Relaxed structures from a DFT study of these cases:
- Cl in place of one Ta atom in the top plane of the Ta(110) surface
- Cl in place of one Ta atom 2.2 Å below the Ta(110) surface
- Cl in place of one Ta atom 4.6 Å below the Ta(110) surface

They can include metastable forms, forms that only their symmetry keeps from distorting, and reference structures, such as a clean host or a free molecule. Many lattices were held, and may come from another functional. Learned potentials proposed many of the starting structures, and made any amorphous part.

A slab (1 Cl and 47 Ta atoms), relaxed in rev-vdW-DF2 with the first 16 atoms held:
48
Lattice="8.0841 0 0 -2.6947 7.6218 0 0 0 25.2" pbc="T T F"
Ta 4.042 0 5.5
Ta 6.737 0.953 5.5
Ta 1.347 1.906 5.5
Ta 4.042 2.858 5.5
Ta -1.347 3.811 5.5
Ta 1.347 4.764 5.5
Ta 4.042 5.716 5.5
Ta -1.347 6.669 5.5
Ta 0 0 7.834
Ta 2.695 0.953 7.834
Ta 5.389 1.906 7.834
Ta 0 2.858 7.834
Ta 2.695 3.811 7.834
Ta 5.389 4.764 7.834
Ta 0 5.716 7.834
Ta 2.695 6.669 7.834
Ta 4.034 0.001 10.135
Ta 4.045 5.71 10.147
Ta 6.731 0.945 10.151
Ta 1.341 1.906 10.158
Ta 4.043 2.858 10.157
Ta -1.342 3.803 10.155
Ta 1.348 4.766 10.151
Ta -1.352 6.662 10.156
Ta 0.012 0.005 12.489
Ta 2.686 0.949 12.485
Ta 5.389 1.911 12.499
Ta -0.01 2.855 12.535
Ta 2.685 3.785 12.49
Ta 5.4 4.747 12.511
Ta -0.015 5.702 12.498
Ta 2.695 6.659 12.47
Ta 6.712 0.911 14.807
Ta 4.027 2.854 14.807
Ta 1.366 4.783 14.806
Ta 4.038 5.706 14.826
Ta -1.361 6.667 14.807
Ta 1.34 7.614 14.802
Ta 1.331 1.903 14.866
Ta 6.741 3.795 14.961
Ta -0.006 0.051 17.006
Ta 5.376 1.927 16.955
Ta 2.631 3.778 17.007
Ta -0.039 5.703 16.954
Ta 2.815 0.852 17.1
Ta 5.221 4.869 17.112
Ta 2.691 6.657 17.076
Cl 1.155 2.029 18.571

A slab (1 Cl and 47 Ta atoms), relaxed in rev-vdW-DF2 with the first 16 atoms held:
48
Lattice="8.0841 0 0 -2.6947 7.6218 0 0 0 25.2" pbc="T T F"
Ta 4.042 0 5.5
Ta 6.737 0.953 5.5
Ta 1.347 1.906 5.5
Ta 4.042 2.858 5.5
Ta -1.347 3.811 5.5
Ta 1.347 4.764 5.5
Ta 4.042 5.716 5.5
Ta -1.347 6.669 5.5
Ta 0 0 7.834
Ta 2.695 0.953 7.834
Ta 5.389 1.906 7.834
Ta 0 2.858 7.834
Ta 2.695 3.811 7.834
Ta 5.389 4.764 7.834
Ta 0 5.716 7.834
Ta 2.695 6.669 7.834
Ta 6.732 0.959 10.142
Ta 1.349 1.908 10.142
Ta 6.729 3.817 10.148
Ta -1.34 6.667 10.142
Ta 1.356 7.617 10.148
Ta 4.041 2.849 10.161
Ta 1.339 4.76 10.161
Ta 4.042 5.716 10.163
Ta 2.749 0.936 12.449
Ta -0.034 2.903 12.449
Ta 5.35 7.566 12.426
Ta 5.387 1.907 12.52
Ta 2.719 3.845 12.488
Ta 5.377 4.764 12.5
Ta 0.002 5.714 12.52
Ta 2.699 6.658 12.501
Cl 1.05 1.485 14.177
Ta 6.665 3.859 14.821
Ta 1.416 7.57 14.822
Ta 6.74 0.964 14.906
Ta 4.007 2.834 14.911
Ta 1.336 4.723 14.91
Ta 4.035 5.707 14.895
Ta -1.337 6.676 14.906
Ta 2.702 0.974 16.915
Ta 0.021 2.87 16.912
Ta 5.395 1.899 17.132
Ta 5.408 4.753 17.129
Ta -0.008 5.718 17.132
Ta 2.678 6.683 17.13
Ta 2.73 3.861 17.176
Ta 5.337 7.548 17.192

A slab (1 Cl and 47 Ta atoms), relaxed in rev-vdW-DF2 with the first 16 atoms held:
48
Lattice="8.0841 0 0 -2.6947 7.6218 0 0 0 25.2" pbc="T T F"
Ta 4.042 0 5.5
Ta 6.737 0.953 5.5
Ta 1.347 1.906 5.5
Ta 4.042 2.858 5.5
Ta -1.347 3.811 5.5
Ta 1.347 4.764 5.5
Ta 4.042 5.716 5.5
Ta -1.347 6.669 5.5
Ta 0 0 7.834
Ta 2.695 0.953 7.834
Ta 5.389 1.906 7.834
Ta 0 2.858 7.834
Ta 2.695 3.811 7.834
Ta 5.389 4.764 7.834
Ta 0 5.716 7.834
Ta 2.695 6.669 7.834
Ta 6.74 0.963 10.147
Ta 6.728 3.817 10.138
Ta 1.339 4.758 10.147
Ta 1.352 1.903 10.156
Ta 4.045 2.848 10.154
Ta 4.049 5.712 10.15
Ta -1.336 6.671 10.154
Ta 1.353 7.618 10.164
Ta -0.019 2.873 12.425
Ta 2.703 0.948 12.511
Ta 5.382 1.886 12.507
Ta 2.735 3.832 12.461
Ta 5.401 4.757 12.504
Ta 0.017 5.731 12.507
Ta 2.705 6.663 12.493
Ta 5.384 7.579 12.461
Cl 0.734 2.341 14.719
Ta 6.679 3.853 14.826
Ta 1.402 7.585 14.785
Ta 6.741 0.912 14.871
Ta 4.02 2.832 14.88
Ta 1.388 4.775 14.871
Ta 4.066 5.701 14.863
Ta -1.328 6.701 14.879
Ta 2.643 0.99 16.844
Ta 5.383 1.882 17.109
Ta -0.049 2.894 17.077
Ta 5.434 4.734 17.115
Ta 0.022 5.732 17.109
Ta 2.704 6.664 17.096
Ta 2.749 3.88 17.164
Ta 5.344 7.549 17.164

A slab (1 Cl and 47 Ta atoms), relaxed in rev-vdW-DF2 with the first 16 atoms held:
48
Lattice="8.0841 0 0 -2.6947 7.6218 0 0 0 25.2" pbc="T T F"
Ta 4.042 0 5.5
Ta 6.737 0.953 5.5
Ta 1.347 1.906 5.5
Ta 4.042 2.858 5.5
Ta -1.347 3.811 5.5
Ta 1.347 4.764 5.5
Ta 4.042 5.716 5.5
Ta -1.347 6.669 5.5
Ta 0 0 7.834
Ta 2.695 0.953 7.834
Ta 5.389 1.906 7.834
Ta 0 2.858 7.834
Ta 2.695 3.811 7.834
Ta 5.389 4.764 7.834
Ta 0 5.716 7.834
Ta 2.695 6.669 7.834
Ta 6.759 0.915 10.13
Ta 3.999 2.867 10.13
Ta -1.306 3.869 10.099
Ta 1.32 7.583 10.13
Ta 1.363 1.897 10.174
Ta 1.353 4.762 10.162
Ta 4.028 5.728 10.174
Ta -1.351 6.674 10.162
Cl 5.72 2.373 11.917
Ta 2.745 0.962 12.538
Ta 0.039 2.847 12.537
Ta 2.644 3.86 12.523
Ta 5.365 4.797 12.537
Ta 0.006 5.726 12.539
Ta 2.686 6.72 12.538
Ta -2.632 7.591 12.523
Ta 6.713 0.945 14.834
Ta 1.349 1.893 14.847
Ta 4.042 2.834 14.834
Ta 4.03 5.714 14.847
Ta -1.338 3.825 14.892
Ta 1.351 4.752 14.858
Ta -1.36 6.669 14.858
Ta 1.323 7.587 14.904
Ta 2.682 0.953 17.106
Ta 5.384 1.899 17.061
Ta -0.004 2.848 17.094
Ta 2.688 3.81 17.083
Ta 5.38 4.757 17.094
Ta -0.008 5.705 17.115
Ta 2.699 6.658 17.106
Ta -2.693 7.615 17.083

A slab (1 Cl and 47 Ta atoms), relaxed in rev-vdW-DF2 with the first 16 atoms held:
48
Lattice="8.0841 0 0 -2.6947 7.6218 0 0 0 25.2" pbc="T T F"
Ta 4.042 0 5.5
Ta 6.737 0.953 5.5
Ta 1.347 1.906 5.5
Ta 4.042 2.858 5.5
Ta -1.347 3.811 5.5
Ta 1.347 4.764 5.5
Ta 4.042 5.716 5.5
Ta -1.347 6.669 5.5
Ta 0 0 7.834
Ta 2.695 0.953 7.834
Ta 5.389 1.906 7.834
Ta 0 2.858 7.834
Ta 2.695 3.811 7.834
Ta 5.389 4.764 7.834
Ta 0 5.716 7.834
Ta 2.695 6.669 7.834
Ta 4.028 2.867 10.1
Ta -1.314 3.835 10.118
Ta 1.335 7.582 10.118
Ta 6.747 0.944 10.183
Ta 1.332 1.898 10.167
Ta 1.349 4.761 10.16
Ta 4.043 5.732 10.167
Ta -1.348 6.669 10.161
Ta 2.679 0.916 12.508
Cl 4.724 2.375 12.451
Ta -0.04 2.809 12.514
Ta 2.605 3.873 12.506
Ta 5.418 4.789 12.508
Ta 0.017 5.703 12.519
Ta 2.726 6.721 12.514
Ta -2.64 7.582 12.502
Ta 6.742 0.947 14.823
Ta 1.351 1.891 14.842
Ta 1.363 4.75 14.845
Ta 4.055 5.715 14.842
Ta -1.339 6.661 14.845
Ta 4.049 2.852 14.877
Ta -1.313 3.825 14.89
Ta 1.344 7.582 14.89
Ta 2.7 0.943 17.097
Ta 5.39 1.902 17.073
Ta 0.012 2.838 17.092
Ta 2.693 3.81 17.098
Ta 5.398 4.758 17.098
Ta 0.023 5.697 17.103
Ta 2.715 6.661 17.092
Ta -2.68 7.609 17.074
